Relaxed structures from a DFT study of Al(CH3CH(CH2)CH3)Cl adsorbed on Al-terminated Al3Ta(110)

They can include metastable forms and reference structures, such as a clean host or a free molecule. Learned potentials proposed many of the starting structures, and made any amorphous part.

A slab (Al67C4ClH9Ta18), relaxed in rev-vdW-DF2 with the first 48 atoms held:
99
Lattice="10.8783 0 0 -2.7196 12.8247 0 0 0 27.5" pbc="T T F"
Al 1.36 2.138 6
Al 4.079 2.138 6
Al 6.799 2.138 6
Al 9.518 2.138 6
Al -1.36 6.412 6
Al 1.36 6.412 6
Al 4.079 6.412 6
Al 6.799 6.412 6
Al -1.36 10.687 6
Al 1.36 10.687 6
Al 4.079 10.687 6
Al 6.799 10.687 6
Al 0 0 7.36
Ta 2.72 0 7.36
Al 5.439 0 7.36
Ta 8.159 0 7.36
Ta 0 4.275 7.36
Al 2.72 4.275 7.36
Ta 5.439 4.275 7.36
Al 8.159 4.275 7.36
Al 0 8.55 7.36
Ta 2.72 8.55 7.36
Al 5.439 8.55 7.36
Ta 8.159 8.55 7.36
Al 1.36 2.138 8.72
Al 4.079 2.138 8.72
Al 6.799 2.138 8.72
Al 9.518 2.138 8.72
Al -1.36 6.412 8.72
Al 1.36 6.412 8.72
Al 4.079 6.412 8.72
Al 6.799 6.412 8.72
Al -1.36 10.687 8.72
Al 1.36 10.687 8.72
Al 4.079 10.687 8.72
Al 6.799 10.687 8.72
Ta 0 0 10.079
Al 2.72 0 10.079
Ta 5.439 0 10.079
Al 8.159 0 10.079
Al 0 4.275 10.079
Ta 2.72 4.275 10.079
Al 5.439 4.275 10.079
Ta 8.159 4.275 10.079
Ta 0 8.55 10.079
Al 2.72 8.55 10.079
Ta 5.439 8.55 10.079
Al 8.159 8.55 10.079
Al 1.363 2.138 11.414
Al 4.08 2.133 11.411
Al 6.798 2.135 11.413
Al 9.517 2.141 11.415
Al 1.357 6.409 11.399
Al 4.076 6.411 11.408
Al 6.801 6.417 11.395
Al 9.518 6.41 11.422
Al -1.362 10.683 11.422
Al 1.359 10.688 11.417
Al 4.076 10.691 11.414
Al 6.798 10.691 11.389
Ta 2.72 0.004 12.787
Ta 8.153 0.007 12.783
Ta 0.01 4.286 12.784
Ta 5.44 4.268 12.784
Ta 2.714 8.549 12.781
Ta 8.148 8.54 12.829
Al 0.001 0.02 13.017
Al 5.435 0.001 13.01
Al 2.727 4.263 12.995
Al 8.169 4.281 13.027
Al 0.003 8.525 12.985
Al 5.414 8.559 12.975
Al 1.395 6.394 14.02
Al 4.072 6.41 14.048
Al 6.753 6.372 13.999
Al 6.764 10.739 14.001
Al 1.356 2.148 14.055
Al 4.077 2.136 14.052
Al 6.802 2.14 14.053
Al 9.522 2.149 14.059
Al -1.307 6.371 14.138
Al -1.338 10.723 14.061
Al 1.359 10.681 14.064
Al 4.061 10.693 14.054
Al 8.074 8.508 15.517
H 5.15 8.566 16.168
Cl -1.346 6.952 16.492
H 6.931 10.315 16.917
C 7.023 9.219 17.047
H 6.324 6.523 17.075
C 5.614 8.601 17.177
H 4.687 6.703 17.744
C 5.686 7.166 17.705
H 4.61 10.48 17.66
H 7.583 9.078 17.991
H 3.69 9.026 18.126
C 4.702 9.457 18.059
H 6.109 7.15 18.723
H 5.11 9.531 19.081

A slab (Al67C4ClH9Ta18), relaxed in rev-vdW-DF2 with the first 48 atoms held:
99
Lattice="10.8783 0 0 -2.7196 12.8247 0 0 0 27.5" pbc="T T F"
Al 1.36 2.138 6
Al 4.079 2.138 6
Al 6.799 2.138 6
Al 9.518 2.138 6
Al -1.36 6.412 6
Al 1.36 6.412 6
Al 4.079 6.412 6
Al 6.799 6.412 6
Al -1.36 10.687 6
Al 1.36 10.687 6
Al 4.079 10.687 6
Al 6.799 10.687 6
Al 0 0 7.36
Ta 2.72 0 7.36
Al 5.439 0 7.36
Ta 8.159 0 7.36
Ta 0 4.275 7.36
Al 2.72 4.275 7.36
Ta 5.439 4.275 7.36
Al 8.159 4.275 7.36
Al 0 8.55 7.36
Ta 2.72 8.55 7.36
Al 5.439 8.55 7.36
Ta 8.159 8.55 7.36
Al 1.36 2.138 8.72
Al 4.079 2.138 8.72
Al 6.799 2.138 8.72
Al 9.518 2.138 8.72
Al -1.36 6.412 8.72
Al 1.36 6.412 8.72
Al 4.079 6.412 8.72
Al 6.799 6.412 8.72
Al -1.36 10.687 8.72
Al 1.36 10.687 8.72
Al 4.079 10.687 8.72
Al 6.799 10.687 8.72
Ta 0 0 10.079
Al 2.72 0 10.079
Ta 5.439 0 10.079
Al 8.159 0 10.079
Al 0 4.275 10.079
Ta 2.72 4.275 10.079
Al 5.439 4.275 10.079
Ta 8.159 4.275 10.079
Ta 0 8.55 10.079
Al 2.72 8.55 10.079
Ta 5.439 8.55 10.079
Al 8.159 8.55 10.079
Al 1.357 2.141 11.4
Al 4.077 2.139 11.412
Al 6.801 2.131 11.4
Al 9.517 2.141 11.424
Al -1.36 6.412 11.415
Al 1.359 6.412 11.412
Al 4.078 6.413 11.412
Al 6.8 6.413 11.418
Al -1.362 10.687 11.418
Al 1.356 10.684 11.413
Al 4.08 10.684 11.386
Al 6.799 10.69 11.412
Ta 2.715 0 12.784
Ta 8.149 0.005 12.828
Ta 0.008 4.269 12.786
Ta 5.438 4.28 12.778
Ta 2.713 8.543 12.78
Ta 8.158 8.549 12.788
Al 0.004 0.028 12.989
Al 2.728 4.288 12.998
Al 8.167 4.271 13.024
Al -0.006 8.545 13.011
Al 5.44 8.534 13.013
Al 2.695 12.817 12.974
Al 1.393 2.158 14.022
Al 6.746 2.19 14.011
Al 1.355 6.405 14.05
Al 4.043 10.636 13.995
Al 6.822 10.662 14.041
Al 4.07 2.139 14.057
Al 9.572 2.18 14.141
Al -1.359 6.404 14.058
Al 4.077 6.416 14.057
Al 6.799 6.411 14.059
Al -1.359 10.692 14.061
Al 1.342 10.678 14.052
Al 7.984 0.109 15.512
H 4.287 10.15 16.374
Cl 9.498 1.597 16.5
H 3.13 12.409 16.768
C 4.192 12.222 17.024
H 6.58 10.785 17.134
C 4.396 10.727 17.326
C 5.805 10.452 17.849
H 2.319 10.329 17.86
H 4.398 12.812 17.935
H 5.968 9.38 18.035
C 3.328 10.181 18.276
H 3.466 9.105 18.463
H 5.979 10.996 18.792
H 3.373 10.706 19.244

A slab (Al67C4ClH9Ta18), relaxed in rev-vdW-DF2 with the first 48 atoms held:
99
Lattice="10.8783 0 0 -2.7196 12.8247 0 0 0 27.5" pbc="T T F"
Al 1.36 2.138 6
Al 4.079 2.138 6
Al 6.799 2.138 6
Al 9.518 2.138 6
Al -1.36 6.412 6
Al 1.36 6.412 6
Al 4.079 6.412 6
Al 6.799 6.412 6
Al -1.36 10.687 6
Al 1.36 10.687 6
Al 4.079 10.687 6
Al 6.799 10.687 6
Al 0 0 7.36
Ta 2.72 0 7.36
Al 5.439 0 7.36
Ta 8.159 0 7.36
Ta 0 4.275 7.36
Al 2.72 4.275 7.36
Ta 5.439 4.275 7.36
Al 8.159 4.275 7.36
Al 0 8.55 7.36
Ta 2.72 8.55 7.36
Al 5.439 8.55 7.36
Ta 8.159 8.55 7.36
Al 1.36 2.138 8.72
Al 4.079 2.138 8.72
Al 6.799 2.138 8.72
Al 9.518 2.138 8.72
Al -1.36 6.412 8.72
Al 1.36 6.412 8.72
Al 4.079 6.412 8.72
Al 6.799 6.412 8.72
Al -1.36 10.687 8.72
Al 1.36 10.687 8.72
Al 4.079 10.687 8.72
Al 6.799 10.687 8.72
Ta 0 0 10.079
Al 2.72 0 10.079
Ta 5.439 0 10.079
Al 8.159 0 10.079
Al 0 4.275 10.079
Ta 2.72 4.275 10.079
Al 5.439 4.275 10.079
Ta 8.159 4.275 10.079
Ta 0 8.55 10.079
Al 2.72 8.55 10.079
Ta 5.439 8.55 10.079
Al 8.159 8.55 10.079
Al 1.358 2.144 11.401
Al 4.082 2.136 11.412
Al 6.801 2.134 11.4
Al 9.52 2.134 11.424
Al -1.36 6.41 11.41
Al 1.359 6.415 11.386
Al 4.083 6.415 11.413
Al 6.801 6.413 11.418
Al -1.361 10.687 11.418
Al 1.361 10.687 11.412
Al 4.079 10.687 11.412
Al 6.799 10.688 11.415
Ta 8.15 0.006 12.786
Ta 0.007 4.27 12.829
Ta 5.443 4.274 12.784
Ta 2.726 8.556 12.781
Ta 8.158 8.551 12.788
Ta 0.001 12.82 12.779
Al 10.87 0.004 13.024
Al 8.153 4.246 12.989
Al 2.743 4.282 12.974
Al -0.001 8.566 13.013
Al 5.444 8.555 13.011
Al 2.711 12.812 12.998
Al 1.412 2.085 14.014
Al 6.764 2.116 14.022
Al 9.493 6.437 14.038
Al 1.395 6.462 13.995
Al 4.084 10.695 14.05
Al 4.087 2.136 14.058
Al 9.465 2.094 14.141
Al 4.095 6.42 14.053
Al 6.797 6.407 14.06
Al -1.361 10.688 14.06
Al 1.361 10.684 14.058
Al 6.798 10.695 14.057
Al 0.168 4.167 15.513
H 1.073 6.976 16.383
Cl 9.536 2.671 16.501
H 2.278 4.748 16.793
C 1.208 4.907 17.035
H -1.22 6.278 17.082
C 0.956 6.395 17.332
C -0.474 6.63 17.819
H 1.004 4.312 17.944
H 3.007 6.851 17.924
H -0.671 7.697 18.003
C 1.982 6.97 18.311
H 1.809 8.042 18.494
H -0.659 6.079 18.755
H 1.924 6.444 19.278

A slab (Al67C4ClH9Ta18), relaxed in rev-vdW-DF2 with the first 48 atoms held:
99
Lattice="10.8783 0 0 -2.7196 12.8247 0 0 0 27.5" pbc="T T F"
Al 1.36 2.138 6
Al 4.079 2.138 6
Al 6.799 2.138 6
Al 9.518 2.138 6
Al -1.36 6.412 6
Al 1.36 6.412 6
Al 4.079 6.412 6
Al 6.799 6.412 6
Al -1.36 10.687 6
Al 1.36 10.687 6
Al 4.079 10.687 6
Al 6.799 10.687 6
Al 0 0 7.36
Ta 2.72 0 7.36
Al 5.439 0 7.36
Ta 8.159 0 7.36
Ta 0 4.275 7.36
Al 2.72 4.275 7.36
Ta 5.439 4.275 7.36
Al 8.159 4.275 7.36
Al 0 8.55 7.36
Ta 2.72 8.55 7.36
Al 5.439 8.55 7.36
Ta 8.159 8.55 7.36
Al 1.36 2.138 8.72
Al 4.079 2.138 8.72
Al 6.799 2.138 8.72
Al 9.518 2.138 8.72
Al -1.36 6.412 8.72
Al 1.36 6.412 8.72
Al 4.079 6.412 8.72
Al 6.799 6.412 8.72
Al -1.36 10.687 8.72
Al 1.36 10.687 8.72
Al 4.079 10.687 8.72
Al 6.799 10.687 8.72
Ta 0 0 10.079
Al 2.72 0 10.079
Ta 5.439 0 10.079
Al 8.159 0 10.079
Al 0 4.275 10.079
Ta 2.72 4.275 10.079
Al 5.439 4.275 10.079
Ta 8.159 4.275 10.079
Ta 0 8.55 10.079
Al 2.72 8.55 10.079
Ta 5.439 8.55 10.079
Al 8.159 8.55 10.079
Al 1.357 2.141 11.398
Al 4.077 2.139 11.412
Al 6.8 2.132 11.399
Al 9.516 2.14 11.423
Al -1.36 6.412 11.415
Al 1.36 6.412 11.411
Al 4.078 6.413 11.412
Al 6.8 6.413 11.419
Al -1.363 10.686 11.418
Al 1.356 10.684 11.412
Al 4.08 10.685 11.385
Al 6.799 10.691 11.415
Ta 2.714 0 12.784
Ta 8.148 0.008 12.826
Ta 0.009 4.268 12.785
Ta 5.438 4.278 12.781
Ta 2.713 8.542 12.779
Ta 8.158 8.549 12.789
Al 0.003 0.028 12.985
Al 2.729 4.287 12.997
Al 8.167 4.268 13.026
Al -0.006 8.544 13.012
Al 5.44 8.535 13.014
Al 2.693 12.817 12.972
Al 1.393 2.159 14.019
Al 6.748 2.179 14.011
Al 1.354 6.404 14.05
Al 4.04 10.636 13.993
Al 6.82 10.662 14.049
Al 4.071 2.138 14.057
Al 9.57 2.179 14.139
Al -1.359 6.402 14.058
Al 4.078 6.416 14.058
Al 6.799 6.411 14.061
Al -1.359 10.693 14.062
Al 1.342 10.679 14.051
Al 7.999 0.054 15.518
Cl 9.516 1.618 16.467
H 5.088 9.7 16.5
H 3.193 12.154 16.824
C 4.235 12.36 17.137
H 3.436 9.689 17.168
C 4.496 9.838 17.426
H 6.855 11.298 17.489
H 6.914 0.471 17.726
C 4.745 11.216 18.038
H 4.794 9.034 18.117
C 6.223 11.384 18.394
H 6.426 12.367 18.846
H 4.17 11.257 18.984
H 6.557 10.607 19.098

A slab (Al67C4ClH9Ta18), relaxed in rev-vdW-DF2 with the first 48 atoms held:
99
Lattice="10.8783 0 0 -2.7196 12.8247 0 0 0 27.5" pbc="T T F"
Al 1.36 2.138 6
Al 4.079 2.138 6
Al 6.799 2.138 6
Al 9.518 2.138 6
Al -1.36 6.412 6
Al 1.36 6.412 6
Al 4.079 6.412 6
Al 6.799 6.412 6
Al -1.36 10.687 6
Al 1.36 10.687 6
Al 4.079 10.687 6
Al 6.799 10.687 6
Al 0 0 7.36
Ta 2.72 0 7.36
Al 5.439 0 7.36
Ta 8.159 0 7.36
Ta 0 4.275 7.36
Al 2.72 4.275 7.36
Ta 5.439 4.275 7.36
Al 8.159 4.275 7.36
Al 0 8.55 7.36
Ta 2.72 8.55 7.36
Al 5.439 8.55 7.36
Ta 8.159 8.55 7.36
Al 1.36 2.138 8.72
Al 4.079 2.138 8.72
Al 6.799 2.138 8.72
Al 9.518 2.138 8.72
Al -1.36 6.412 8.72
Al 1.36 6.412 8.72
Al 4.079 6.412 8.72
Al 6.799 6.412 8.72
Al -1.36 10.687 8.72
Al 1.36 10.687 8.72
Al 4.079 10.687 8.72
Al 6.799 10.687 8.72
Ta 0 0 10.079
Al 2.72 0 10.079
Ta 5.439 0 10.079
Al 8.159 0 10.079
Al 0 4.275 10.079
Ta 2.72 4.275 10.079
Al 5.439 4.275 10.079
Ta 8.159 4.275 10.079
Ta 0 8.55 10.079
Al 2.72 8.55 10.079
Ta 5.439 8.55 10.079
Al 8.159 8.55 10.079
Al 1.36 2.137 11.411
Al 4.079 2.137 11.411
Al 6.8 2.138 11.415
Al 9.517 2.136 11.418
Al -1.361 6.418 11.402
Al 1.362 6.41 11.409
Al 4.082 6.409 11.397
Al 6.801 6.41 11.422
Al -1.361 10.69 11.391
Al 1.364 10.691 11.408
Al 4.082 10.689 11.418
Al 6.799 10.682 11.42
Ta 2.725 0.007 12.784
Ta 8.159 0.002 12.788
Ta 0 4.272 12.781
Ta 5.429 4.281 12.783
Ta 8.17 8.54 12.836
Ta 2.726 8.55 12.779
Al -0.002 0.017 13.014
Al 5.445 0.007 13.013
Al 2.71 4.262 12.994
Al 8.151 4.283 13.025
Al 5.436 8.523 12.985
Al 0.027 8.559 12.97
Al 4.085 2.148 14.05
Al -1.31 6.376 14.016
Al 1.368 6.41 14.05
Al 4.043 6.391 14.017
Al -1.324 10.738 14.002
Al 1.379 10.694 14.044
Al 1.36 2.137 14.055
Al 6.797 2.149 14.058
Al 9.515 2.141 14.058
Al 6.743 6.364 14.135
Al 4.078 10.68 14.063
Al 6.777 10.721 14.059
Al 8.255 8.504 15.532
H 0.546 8.494 16.224
Cl 6.764 6.898 16.461
H -1.718 10.392 17.034
H 0.748 10.026 17.115
H -0.958 6.635 17.238
C 0.563 8.945 17.233
C -1.942 9.324 17.222
H 1.422 8.513 17.771
H 8.044 9.321 17.877
C -0.753 8.683 17.964
C -0.946 7.184 18.198
H 8.985 6.968 18.714
H -0.122 6.77 18.8
H -0.68 9.167 18.958
